Relaxed structures from a DFT study of a Ge vacancy near the interface of SiO2 on relaxed Si0.75Ge0.25(001)

They can include metastable forms and reference structures, such as a clean host or a free molecule. Learned potentials proposed many of the starting structures, and made any amorphous part.

A periodic cell (Ge23H4O72Si112, charge -3, net moment 1 μB), relaxed in r2SCAN:
211
Lattice="10.9898 0 0 0 10.9898 0 0.0872 0.6446 30.3031" pbc="T T T"
H 2.686 8.354 0.041
O 10.591 5.247 0.12
O 10.894 0.396 0.312
O 5.264 9.15 0.448
O 3.474 10.984 0.385
Ge 6.576 1.247 0.58
Ge 1.696 7.338 0.602
Si 4.666 4.739 0.744
Si 6.541 6.304 0.755
Si 9.839 10.229 0.831
Si 0.928 1.561 0.869
Si 9.468 4.384 0.928
Si 2.716 0.431 1.829
Si 5.745 8.272 1.772
Si 2.844 5.716 1.941
Si 5.561 2.944 1.984
Si 0.072 8.524 1.97
Si 8.174 0.244 2.093
Si 10.786 2.991 2.225
Si 8.175 5.69 2.287
Si 4.118 1.637 3.31
Si 1.388 4.368 3.325
Si 4.197 7.126 3.27
Si 6.899 9.72 3.326
Si 1.513 9.861 3.264
Si 9.651 7.173 3.371
Si 9.482 1.593 3.544
Si 6.897 4.193 3.522
Ge 0.036 0.172 4.706
Ge 5.511 0.214 4.7
Si 2.768 3.004 4.695
Si 2.836 8.49 4.665
Ge 5.478 5.685 4.752
Ge 10.957 5.7 4.758
Si 8.293 8.482 4.76
Si 8.238 2.958 4.966
Ge 1.401 1.623 6.107
Ge 1.415 7.134 6.077
Si 4.14 9.827 6.094
Si 9.638 9.828 6.149
Si 4.109 4.294 6.155
Ge 6.973 7.042 6.153
Ge 6.797 1.665 6.317
Si 9.536 4.399 6.289
Si 2.764 5.709 7.45
Si 5.517 8.451 7.434
Si 2.801 0.205 7.47
Si 8.289 0.22 7.523
Si 10.98 2.973 7.502
Si 11 8.446 7.501
Si 5.551 3.242 7.747
Si 8.017 5.559 7.765
Si 4.161 1.625 8.78
Si 1.424 4.304 8.812
Si 4.266 6.953 8.785
Si 9.588 7.027 8.773
Si 1.473 9.762 8.809
Si 6.92 9.783 8.807
Si 9.621 1.621 8.894
Si 5.815 5.304 9.671
Si 8.18 3.105 10.061
Si 2.887 8.363 10.149
Si 2.82 2.954 10.167
Ge 10.97 5.634 10.168
Si 8.273 8.407 10.155
Ge 0.062 11.149 10.182
Ge 5.55 11.204 10.168
Si 4.306 4.338 11.376
Ge 6.856 6.871 11.365
Ge 1.464 6.99 11.535
Si 9.64 9.745 11.523
Si 4.213 9.755 11.533
Ge 1.479 1.585 11.591
Ge 7.04 1.607 11.55
Si 9.637 4.184 11.552
Si 8.295 5.622 12.847
Si 11 8.363 12.845
Si 5.576 2.995 12.861
Si 2.877 5.559 12.868
Si 5.557 8.326 12.859
Si 2.891 11.144 12.905
Si 8.347 11.121 12.932
Si 0.076 2.954 12.977
Si 1.398 9.755 14.097
Si 4.294 1.587 14.227
Si 9.664 6.944 14.219
Si 4.109 7.017 14.232
Si 7 9.667 14.214
Si 9.686 1.566 14.283
Si 6.898 4.379 14.284
Si 1.512 4.244 14.358
Si 2.673 8.383 15.509
Si 8.298 2.988 15.571
Si 8.368 8.332 15.614
Ge 0.102 11.119 15.601
Ge 5.711 11.129 15.578
Si 2.867 2.798 15.702
Ge 0.105 5.699 15.736
Ge 5.493 5.789 15.731
Ge 3.778 10.117 16.644
Si 2.043 0.792 16.801
Si 10.147 9.313 16.807
Si 7.131 1.544 16.947
Si 0.904 7.669 16.919
Si 4.234 4.213 17.027
Ge 9.761 4.122 17.104
Si 6.911 7.214 17.098
H 10.749 3.064 17.619
O 8.36 0.947 17.911
O 7.515 6.1 18.13
H 3.969 9.721 18.101
Si 5.499 2.608 18.213
O 3.307 5.026 18.181
O 6.339 8.368 18.164
O 9.758 9.74 18.379
O 1.88 0.646 18.487
O 1.129 7.558 18.591
O 4.38 1.484 18.673
Si 8.745 5.378 18.879
Si 8.86 10.906 19.037
O 0.884 5.069 19.307
Si 2.935 1.478 19.383
O 2.254 2.924 19.415
Si 2.382 4.499 19.393
O 9.764 6.543 19.423
O 6.096 3.124 19.647
Si 0.376 6.572 19.621
Si 6.483 9.034 19.622
O 7.516 10.269 19.688
O 9.735 0.679 20.199
O 8.096 4.706 20.233
O 5.035 9.57 20.168
Si 6.635 4.196 20.699
O 2.977 4.905 20.841
O 5.552 5.395 20.826
O 6.999 7.962 20.751
O 3.183 1.035 20.918
O 3.803 7.37 20.875
O 0.75 6.888 21.168
Si 4.123 5.872 21.387
Si 4.214 8.851 21.368
Si 10.292 11.306 21.673
O 2.894 9.642 21.845
O 0.89 0.487 21.939
O 9.987 9.737 21.89
O 6.762 3.45 22.126
Si 2.474 11.195 22.093
Si 6.749 8.016 22.35
O 5.279 8.674 22.605
Si 0.438 6.625 22.722
O 9.501 1.168 22.798
O 6.867 6.528 22.944
O 4.057 5.832 23.003
O 10.924 5.141 23.142
O 10.131 7.485 23.117
O 7.843 8.912 23.117
Si 9.451 8.923 23.162
O 3.008 0.602 23.569
Si 6.359 3.094 23.64
O 1.759 6.97 23.605
O 5.007 2.233 23.747
Si 9.082 1.842 24.205
O 7.512 2.156 24.241
Si 3.109 6.314 24.225
O 9.917 3.187 24.409
Si 7.041 5.873 24.412
O 6.215 4.479 24.477
Si 10.043 4.78 24.461
Si 3.943 1.395 24.628
O 8.599 5.501 24.561
O 9.876 9.533 24.562
O 2.787 5.032 25.137
O 3.89 7.406 25.127
O 3.024 2.452 25.425
O 9.358 0.902 25.477
O 6.479 6.947 25.498
O 4.661 11.436 25.739
O 10.829 5.206 25.797
Si 10.053 10.487 25.816
O 0.654 10.675 26.015
Si 3.148 3.867 26.187
Si 5.109 7.524 26.199
O 5.201 9.067 26.683
O 4.595 4.061 26.874
O 9.391 9.836 27.136
Si 4.485 10.482 27.063
O 2.894 10.279 27.283
O 2.138 3.894 27.416
Si 10.558 5.159 27.39
Si 1.417 10.878 27.431
O 4.829 6.6 27.49
O 9.058 5.674 27.719
O 1.337 1.448 27.775
O 10.696 3.629 27.955
Si 5.125 5.086 28.017
O 0.655 6.173 28.046
O 6.698 4.744 28.105
Si 1.157 2.962 28.281
O 0.61 10.029 28.538
O 5.049 11.102 28.456
Si 10.04 9.55 28.599
Si 7.928 5.464 28.866
O 10.074 7.998 28.98
Si 0.302 6.991 29.421
O 4.424 4.936 29.458
O 7.344 6.841 29.52
H 7.353 2.407 29.626
O 9.225 10.359 29.72
O 1.526 3.034 29.835
O 8.534 4.502 30.028
Si 5.048 11.254 30.12

A periodic cell (Ge23H4O72Si112, charge -3, net moment 1 μB), relaxed in r2SCAN:
211
Lattice="10.9898 0 0 0 10.9898 0 0.0872 0.6446 30.3031" pbc="T T T"
H 2.718 8.331 0.026
O 10.625 5.228 0.107
O 10.918 0.373 0.294
O 5.296 9.116 0.426
O 3.504 10.948 0.388
Ge 6.606 1.211 0.57
Ge 1.729 7.312 0.584
Si 4.704 4.708 0.719
Si 6.579 6.271 0.735
Si 9.872 10.2 0.816
Si 0.958 1.53 0.853
Si 9.505 4.361 0.914
Si 5.781 8.232 1.744
Si 2.739 0.399 1.825
Si 2.894 5.692 1.914
Si 5.59 2.913 1.966
Si 0.111 8.502 1.959
Si 8.208 0.209 2.079
Si 10.832 2.968 2.209
Si 8.211 5.667 2.273
Si 4.149 1.607 3.292
Si 1.459 4.335 3.291
Si 4.225 7.109 3.26
Si 6.94 9.663 3.293
Si 1.548 9.828 3.27
Si 9.693 7.145 3.354
Si 9.529 1.559 3.515
Si 6.934 4.163 3.497
Ge 5.514 0.117 4.634
Ge 0.069 0.144 4.703
Si 2.811 2.972 4.694
Ge 0.071 5.696 4.701
Ge 5.513 5.655 4.723
Si 2.869 8.46 4.683
Si 8.335 8.45 4.751
Si 8.278 2.913 4.926
Ge 1.445 1.586 6.108
Si 4.136 4.301 6.144
Ge 1.481 7.089 6.116
Ge 6.956 7.051 6.127
Si 4.18 9.784 6.121
Si 9.681 9.787 6.148
Ge 6.858 1.503 6.18
Si 9.687 4.332 6.16
Si 2.83 0.183 7.492
Si 0.06 2.958 7.506
Si 5.539 2.979 7.533
Si 8.29 5.641 7.531
Si 2.851 5.706 7.536
Si 0.049 8.425 7.513
Si 5.518 8.404 7.508
Si 8.305 11.14 7.519
Si 9.649 1.585 8.841
Si 1.467 4.299 8.846
Si 6.939 9.748 8.844
Si 1.468 9.773 8.846
Si 4.143 1.613 8.86
Si 6.807 4.432 8.91
Si 4.32 6.934 8.94
Si 9.615 7.078 8.856
Si 8.259 2.996 10.156
Ge 11.002 5.648 10.188
Si 2.877 8.373 10.187
Ge 0.045 11.159 10.228
Ge 5.538 11.167 10.192
Si 2.896 3.057 10.261
Si 8.175 8.334 10.258
Ge 6.544 6.737 11.27
Si 4.349 4.571 11.391
Si 9.579 9.743 11.511
Ge 1.482 1.645 11.581
Ge 6.928 1.626 11.609
Si 9.606 4.29 11.6
Ge 1.448 7.02 11.591
Si 4.175 9.77 11.591
Si 8.176 5.717 12.824
Si 5.481 3.092 12.873
Si 2.834 5.559 12.924
Si 5.533 8.336 12.885
Si 10.947 8.396 12.86
Si 8.31 11.147 12.932
Si 2.851 11.192 12.926
Si 0.039 2.981 12.977
Si 1.361 9.784 14.104
Si 4.258 1.637 14.246
Si 9.596 6.971 14.217
Si 6.933 9.712 14.224
Si 9.646 1.594 14.285
Si 6.865 4.413 14.295
Si 4.06 7.055 14.258
Si 1.44 4.294 14.39
Si 2.628 8.413 15.532
Si 8.259 3.017 15.579
Si 8.319 8.379 15.609
Ge 0.062 11.146 15.603
Ge 5.668 11.171 15.601
Si 2.807 2.838 15.713
Ge 5.452 5.82 15.745
Ge 11.022 5.74 15.754
Ge 3.733 10.151 16.659
Si 1.998 0.827 16.808
Si 10.101 9.341 16.808
Si 0.855 7.7 16.93
Si 7.098 1.574 16.96
Si 4.19 4.243 17.037
Ge 9.718 4.15 17.117
Si 6.872 7.252 17.102
H 10.718 3.104 17.631
O 8.326 0.984 17.933
O 7.5 6.152 18.136
H 3.917 9.766 18.121
Si 5.457 2.632 18.211
O 3.284 5.048 18.215
O 6.301 8.405 18.17
O 9.716 9.766 18.382
O 1.83 0.68 18.495
O 1.086 7.59 18.604
O 4.338 1.508 18.671
Si 8.715 5.407 18.886
Si 8.827 10.934 19.045
O 0.86 5.096 19.332
Si 2.898 1.498 19.389
Si 2.354 4.519 19.421
O 2.222 2.945 19.45
O 9.736 6.56 19.455
Si 0.348 6.6 19.636
Si 6.457 9.061 19.629
O 6.046 3.146 19.652
O 7.485 10.298 19.706
O 9.713 0.693 20.21
O 8.062 4.723 20.231
O 5.011 9.591 20.189
Si 6.609 4.203 20.701
O 6.979 7.98 20.748
O 3.161 1.031 20.916
O 2.949 4.92 20.872
O 5.532 5.404 20.851
O 3.785 7.381 20.885
O 0.736 6.926 21.181
Si 4.103 5.885 21.402
Si 4.197 8.858 21.383
Si 10.276 11.3 21.673
O 0.871 0.491 21.947
O 2.877 9.643 21.867
O 9.983 9.726 21.877
O 6.762 3.441 22.12
Si 2.455 11.198 22.095
Si 6.74 8.024 22.347
O 5.267 8.67 22.617
Si 0.431 6.64 22.729
O 9.479 1.14 22.812
O 6.88 6.534 22.937
O 4.052 5.853 23.019
O 10.924 5.148 23.13
O 10.119 7.488 23.143
O 7.834 8.921 23.116
Si 9.442 8.928 23.157
O 2.994 0.61 23.57
Si 6.36 3.091 23.633
O 1.747 6.981 23.624
O 5.013 2.223 23.739
Si 9.08 1.838 24.209
Si 3.1 6.326 24.239
O 7.514 2.168 24.256
O 9.931 3.177 24.385
Si 10.048 4.77 24.445
Si 7.046 5.868 24.399
O 6.209 4.481 24.462
O 9.871 9.557 24.548
Si 3.945 1.392 24.62
O 8.6 5.482 24.561
O 2.782 5.037 25.145
O 3.884 7.407 25.152
O 3.036 2.455 25.421
O 9.364 0.914 25.496
O 6.485 6.94 25.489
O 4.662 11.43 25.731
O 10.844 5.184 25.781
Si 10.059 10.494 25.81
O 0.663 10.671 26.007
Si 3.168 3.868 26.179
Si 5.124 7.518 26.2
O 5.227 9.062 26.68
O 4.623 4.064 26.848
O 9.406 9.824 27.128
Si 4.497 10.471 27.05
O 2.909 10.251 27.271
O 2.178 3.884 27.427
Si 10.588 5.134 27.374
Si 1.436 10.861 27.418
O 4.864 6.595 27.499
O 9.089 5.646 27.71
O 1.378 1.431 27.767
O 10.732 3.606 27.945
Si 5.154 5.073 28.001
O 0.685 6.15 28.029
O 6.726 4.72 28.099
Si 1.193 2.943 28.273
O 5.058 11.091 28.447
O 0.629 10.015 28.527
Si 10.061 9.528 28.583
Si 7.962 5.435 28.854
O 10.105 7.975 28.961
O 4.45 4.904 29.44
Si 0.332 6.969 29.401
O 7.387 6.817 29.506
H 7.389 2.371 29.619
O 9.247 10.325 29.714
O 1.561 3.008 29.828
O 8.568 4.475 30.02
Si 5.072 11.224 30.109

A periodic cell (Ge23H4O72Si112, charge -2), relaxed in r2SCAN:
211
Lattice="10.9898 0 0 0 10.9898 0 0.0872 0.6446 30.3031" pbc="T T T"
O 10.592 5.267 0.142
H 2.687 8.369 0.054
O 10.874 0.415 0.319
O 3.459 10.995 0.38
O 5.245 9.166 0.463
Ge 6.557 1.257 0.576
Ge 1.687 7.354 0.596
Si 4.646 4.753 0.743
Si 6.527 6.318 0.761
Si 9.823 10.241 0.823
Si 0.913 1.579 0.86
Si 9.459 4.404 0.931
Si 2.7 0.442 1.818
Si 5.727 8.288 1.779
Si 2.822 5.732 1.944
Si 5.545 2.956 1.978
Si 0.064 8.541 1.962
Si 8.158 0.26 2.087
Si 10.773 3.005 2.224
Si 8.164 5.709 2.291
Si 4.094 1.653 3.299
Si 1.361 4.383 3.333
Si 4.175 7.139 3.271
Si 6.886 9.748 3.336
Si 1.5 9.874 3.261
Si 9.641 7.198 3.364
Si 9.47 1.604 3.536
Si 6.885 4.206 3.511
Ge 0.021 0.184 4.699
Ge 5.47 0.228 4.7
Si 2.736 3.004 4.688
Ge 5.465 5.692 4.738
Si 2.82 8.502 4.663
Ge 10.94 5.735 4.767
Si 8.295 8.514 4.755
Si 8.223 2.969 4.954
Ge 1.371 1.631 6.114
Si 4.067 4.316 6.125
Ge 1.414 7.148 6.089
Ge 6.936 7.094 6.114
Si 4.119 9.833 6.099
Si 9.632 9.854 6.157
Ge 6.795 1.659 6.295
Si 9.524 4.399 6.28
Si 5.495 8.46 7.443
Si 2.771 0.202 7.467
Si 8.263 0.227 7.533
Si 10.969 3.001 7.516
Si 2.772 5.727 7.465
Si 11.003 8.472 7.498
Si 5.445 3.172 7.684
Si 8.059 5.694 7.707
Si 4.117 1.591 8.815
Si 1.436 4.311 8.824
Si 4.391 6.846 8.768
Si 9.616 7.081 8.816
Si 1.469 9.765 8.828
Si 6.917 9.775 8.818
Si 9.549 1.687 8.879
Si 6.233 4.935 9.433
Si 2.942 8.308 10.124
Si 2.827 2.964 10.196
Si 8.109 3.142 10.213
Ge 10.986 5.642 10.178
Si 8.267 8.417 10.194
Ge 0.03 11.189 10.196
Ge 5.543 11.185 10.178
Si 4.412 4.306 11.323
Ge 6.877 6.79 11.317
Ge 1.503 6.982 11.535
Si 4.22 9.718 11.533
Si 9.653 9.748 11.533
Ge 1.488 1.58 11.598
Ge 6.993 1.567 11.617
Si 9.654 4.236 11.607
Si 2.943 5.533 12.822
Si 5.584 8.28 12.828
Si 0.036 8.356 12.841
Si 5.556 2.979 12.908
Si 8.307 5.657 12.893
Si 2.901 11.121 12.902
Si 0.087 2.936 12.985
Si 8.37 11.109 12.952
Si 1.412 9.745 14.1
Si 4.292 1.554 14.25
Si 4.131 6.999 14.219
Si 9.699 6.95 14.242
Si 7.006 9.643 14.205
Si 9.697 1.56 14.304
Si 1.544 4.239 14.336
Si 6.911 4.372 14.298
Si 2.689 8.366 15.5
Si 8.309 2.983 15.585
Si 8.385 8.332 15.62
Ge 0.117 11.102 15.604
Ge 5.721 11.1 15.585
Si 2.865 2.778 15.702
Ge 0.139 5.687 15.739
Ge 5.502 5.778 15.734
Ge 3.788 10.093 16.652
Si 2.054 0.774 16.811
Si 10.162 9.302 16.819
Si 7.142 1.527 16.949
Si 0.925 7.657 16.924
Si 4.238 4.199 17.02
Ge 9.785 4.112 17.11
Si 6.919 7.208 17.099
H 10.769 3.046 17.614
O 8.378 0.93 17.899
O 7.536 6.087 18.11
H 3.971 9.689 18.106
Si 5.504 2.595 18.211
O 3.311 5.018 18.165
O 6.348 8.357 18.163
O 9.778 9.735 18.385
O 1.89 0.631 18.49
O 1.148 7.55 18.593
O 4.388 1.469 18.668
Si 8.759 5.372 18.88
Si 8.872 10.9 19.039
O 0.893 5.062 19.295
Si 2.945 1.471 19.386
O 2.264 2.917 19.394
Si 2.391 4.492 19.384
O 9.777 6.54 19.412
O 6.096 3.135 19.634
Si 0.388 6.564 19.622
Si 6.489 9.029 19.623
O 7.521 10.264 19.676
O 9.738 0.68 20.198
O 8.101 4.703 20.226
O 5.039 9.567 20.159
Si 6.635 4.2 20.695
O 2.99 4.898 20.827
O 5.559 5.404 20.82
O 7.007 7.962 20.752
O 3.194 1.04 20.921
O 3.801 7.372 20.867
O 0.758 6.872 21.168
Si 4.126 5.875 21.381
Si 4.214 8.851 21.362
Si 10.297 11.313 21.675
O 2.896 9.645 21.836
O 0.895 0.494 21.928
O 9.99 9.746 21.895
O 6.752 3.45 22.119
Si 2.477 11.197 22.092
Si 6.751 8.021 22.352
O 5.279 8.677 22.598
Si 0.432 6.617 22.722
O 9.509 1.183 22.795
O 6.864 6.534 22.948
O 4.05 5.835 22.995
O 10.918 5.134 23.147
O 10.117 7.477 23.094
O 7.843 8.92 23.119
Si 9.452 8.921 23.16
O 3.004 0.6 23.57
Si 6.353 3.097 23.635
O 1.748 6.97 23.608
O 5.005 2.231 23.747
Si 9.081 1.846 24.205
O 7.514 2.17 24.235
Si 3.103 6.317 24.22
O 9.924 3.182 24.438
Si 7.033 5.873 24.413
O 6.201 4.482 24.472
Si 10.036 4.777 24.467
Si 3.939 1.396 24.627
O 8.589 5.491 24.564
O 9.892 9.509 24.566
O 2.787 5.033 25.134
O 3.885 7.409 25.122
O 3.02 2.452 25.428
O 9.339 0.884 25.466
O 6.472 6.943 25.505
O 4.654 11.437 25.742
O 10.817 5.223 25.801
Si 10.047 10.479 25.81
O 0.645 10.683 26.022
Si 3.141 3.869 26.184
Si 5.1 7.526 26.196
O 5.19 9.068 26.688
O 4.583 4.061 26.886
O 9.383 9.831 27.134
Si 4.474 10.483 27.06
O 2.884 10.289 27.296
O 2.123 3.902 27.41
Si 10.544 5.171 27.391
Si 1.406 10.886 27.436
O 4.814 6.606 27.492
O 9.046 5.691 27.73
O 1.323 1.455 27.788
O 10.68 3.642 27.96
Si 5.108 5.095 28.019
O 6.682 4.754 28.124
O 0.641 6.182 28.056
Si 1.143 2.973 28.275
O 0.597 10.037 28.547
O 5.042 11.102 28.459
Si 10.027 9.557 28.596
Si 7.914 5.481 28.87
O 10.059 8.01 29
Si 0.289 7.003 29.423
O 4.405 4.953 29.465
O 7.329 6.858 29.532
H 7.344 2.426 29.633
O 9.209 10.37 29.717
O 1.51 3.053 29.834
O 8.522 4.524 30.039
Si 5.031 11.262 30.112

A periodic cell (Ge23H4O72Si112, charge -2), relaxed in r2SCAN:
211
Lattice="10.9898 0 0 0 10.9898 0 0.0872 0.6446 30.3031" pbc="T T T"
H 2.744 8.311 0.049
O 10.63 5.234 0.125
O 10.953 0.348 0.318
O 5.321 9.091 0.438
O 3.532 10.92 0.406
Ge 6.63 1.177 0.573
Ge 1.747 7.288 0.581
Si 4.724 4.685 0.733
Si 6.606 6.239 0.767
Si 9.899 10.173 0.813
Si 0.988 1.513 0.863
Si 9.527 4.339 0.919
Si 2.766 0.37 1.836
Si 5.803 8.208 1.754
Si 2.908 5.672 1.923
Si 5.616 2.877 1.971
Si 0.135 8.472 1.963
Si 8.235 0.179 2.081
Si 10.853 2.946 2.218
Si 8.239 5.622 2.306
Si 4.181 1.571 3.309
Si 1.479 4.308 3.305
Si 4.251 7.074 3.269
Si 6.976 9.634 3.307
Si 1.573 9.793 3.28
Si 9.727 7.112 3.37
Si 9.557 1.525 3.517
Si 6.958 4.11 3.517
Ge 0.094 0.11 4.707
Si 2.833 2.937 4.698
Ge 5.541 5.615 4.728
Ge 0.106 5.67 4.73
Si 2.903 8.423 4.69
Ge 5.545 11.066 4.655
Si 8.369 8.417 4.768
Si 8.302 2.853 4.945
Ge 1.472 1.549 6.108
Si 4.167 4.255 6.146
Ge 6.981 7.011 6.134
Ge 1.534 7.057 6.14
Si 4.211 9.74 6.139
Ge 6.911 1.414 6.219
Si 9.709 4.29 6.162
Si 9.72 9.75 6.163
Si 0.081 2.915 7.498
Si 5.536 2.883 7.515
Si 8.344 5.633 7.536
Si 0.099 8.401 7.519
Si 5.584 8.391 7.53
Si 2.85 11.126 7.491
Si 2.892 5.648 7.558
Si 8.343 11.039 7.593
Si 9.695 1.536 8.847
Si 1.477 4.255 8.839
Si 4.185 1.51 8.874
Si 6.93 4.251 8.852
Si 9.687 7.058 8.866
Si 1.5 9.752 8.868
Si 4.303 6.997 8.951
Si 7.004 9.613 8.977
Si 2.842 2.925 10.209
Si 8.345 2.932 10.187
Ge 0.041 5.606 10.187
Si 2.883 8.388 10.24
Ge 0.077 11.14 10.226
Ge 5.589 11.095 10.242
Ge 5.803 5.707 10.432
Si 8.285 8.16 10.427
Si 9.614 9.762 11.533
Ge 1.442 1.62 11.631
Ge 6.95 1.609 11.627
Si 4.171 4.316 11.553
Si 9.435 4.491 11.577
Ge 1.42 7.031 11.6
Si 4.289 9.662 11.654
Si 7.67 6.334 12.358
Si 10.921 3.081 12.938
Si 10.944 8.425 12.893
Si 5.53 3.047 12.965
Si 2.793 5.621 12.977
Si 5.715 8.193 13.006
Si 8.315 11.148 12.96
Si 2.895 11.151 12.955
Si 9.397 7.051 14.07
Si 1.358 9.805 14.128
Si 6.851 4.638 14.151
Si 4.227 1.64 14.294
Si 9.61 1.658 14.277
Si 4.066 7.082 14.315
Si 6.918 9.767 14.294
Si 1.364 4.323 14.376
Si 8.202 3.145 15.483
Ge 10.882 5.816 15.628
Si 2.606 8.438 15.555
Si 8.3 8.433 15.638
Ge 11.029 11.2 15.582
Si 2.753 2.877 15.715
Ge 5.642 11.221 15.653
Ge 5.429 5.826 15.778
Ge 3.704 10.177 16.693
Si 1.964 0.859 16.816
Si 10.077 9.403 16.802
Si 7.083 1.684 16.936
Si 0.792 7.731 16.893
Ge 9.673 4.213 17.057
Si 4.145 4.271 17.05
Si 6.843 7.29 17.119
H 10.701 3.169 17.515
O 8.323 1.097 17.902
O 7.464 6.185 18.149
Si 5.412 2.661 18.218
O 3.231 5.095 18.202
O 6.272 8.441 18.183
H 3.871 9.791 18.156
O 9.704 9.863 18.363
O 1.793 0.722 18.496
O 4.317 1.5 18.647
O 1.028 7.561 18.554
Si 8.683 5.423 18.872
Si 8.804 11.029 19.019
O 0.826 5.09 19.346
Si 2.886 1.514 19.391
Si 2.335 4.55 19.429
O 2.245 2.974 19.452
O 9.702 6.562 19.465
Si 0.315 6.597 19.632
Si 6.446 9.124 19.632
O 7.451 10.383 19.645
O 5.976 3.157 19.669
O 9.687 0.759 20.203
O 8.041 4.692 20.192
O 5.002 9.639 20.205
Si 6.586 4.209 20.699
O 5.535 5.433 20.849
O 7.002 8.066 20.757
O 3.145 1.043 20.913
O 2.942 4.967 20.867
O 3.799 7.416 20.892
O 0.73 6.949 21.163
Si 4.107 5.918 21.404
Si 4.199 8.894 21.399
Si 10.256 11.333 21.659
O 9.949 9.757 21.841
O 0.853 0.507 21.942
O 2.868 9.664 21.882
O 6.754 3.452 22.116
Si 2.438 11.218 22.1
Si 6.75 8.072 22.357
O 5.273 8.709 22.629
Si 0.436 6.667 22.719
O 9.462 1.158 22.81
O 6.888 6.571 22.924
O 4.057 5.871 23.021
O 10.928 5.176 23.127
O 10.129 7.523 23.127
Si 9.452 8.964 23.145
O 7.842 8.953 23.15
O 2.982 0.64 23.571
Si 6.357 3.111 23.634
O 1.755 6.997 23.615
O 5.007 2.247 23.748
Si 9.074 1.857 24.209
Si 3.102 6.338 24.24
O 7.508 2.189 24.264
O 9.928 3.197 24.37
O 6.215 4.509 24.449
Si 10.051 4.788 24.437
Si 7.054 5.894 24.382
O 9.928 9.606 24.517
Si 3.941 1.409 24.623
O 8.609 5.511 24.552
O 2.78 5.048 25.148
O 3.887 7.41 25.166
O 3.037 2.466 25.439
O 9.366 0.936 25.498
O 6.495 6.955 25.484
O 4.661 11.441 25.732
O 10.845 5.181 25.784
Si 10.081 10.522 25.798
O 0.68 10.716 26.015
Si 3.175 3.885 26.184
Si 5.137 7.526 26.199
O 5.246 9.07 26.676
O 4.634 4.085 26.849
Si 4.509 10.473 27.043
O 9.433 9.826 27.111
O 2.925 10.242 27.276
O 2.201 3.897 27.448
Si 10.601 5.118 27.374
Si 1.46 10.868 27.423
O 4.897 6.61 27.513
O 9.105 5.63 27.73
O 1.427 1.43 27.807
O 10.754 3.594 27.954
Si 5.17 5.084 28.006
O 0.696 6.133 28.038
O 6.737 4.709 28.122
Si 1.222 2.946 28.288
O 0.65 10.01 28.525
O 5.073 11.078 28.453
Si 10.084 9.524 28.565
Si 7.98 5.413 28.869
O 10.124 7.973 28.956
Si 0.338 6.958 29.398
O 4.47 4.913 29.453
O 7.416 6.791 29.546
H 7.421 2.349 29.634
O 9.274 10.315 29.71
O 1.578 3.011 29.851
O 8.588 4.447 30.035
Si 5.093 11.196 30.107
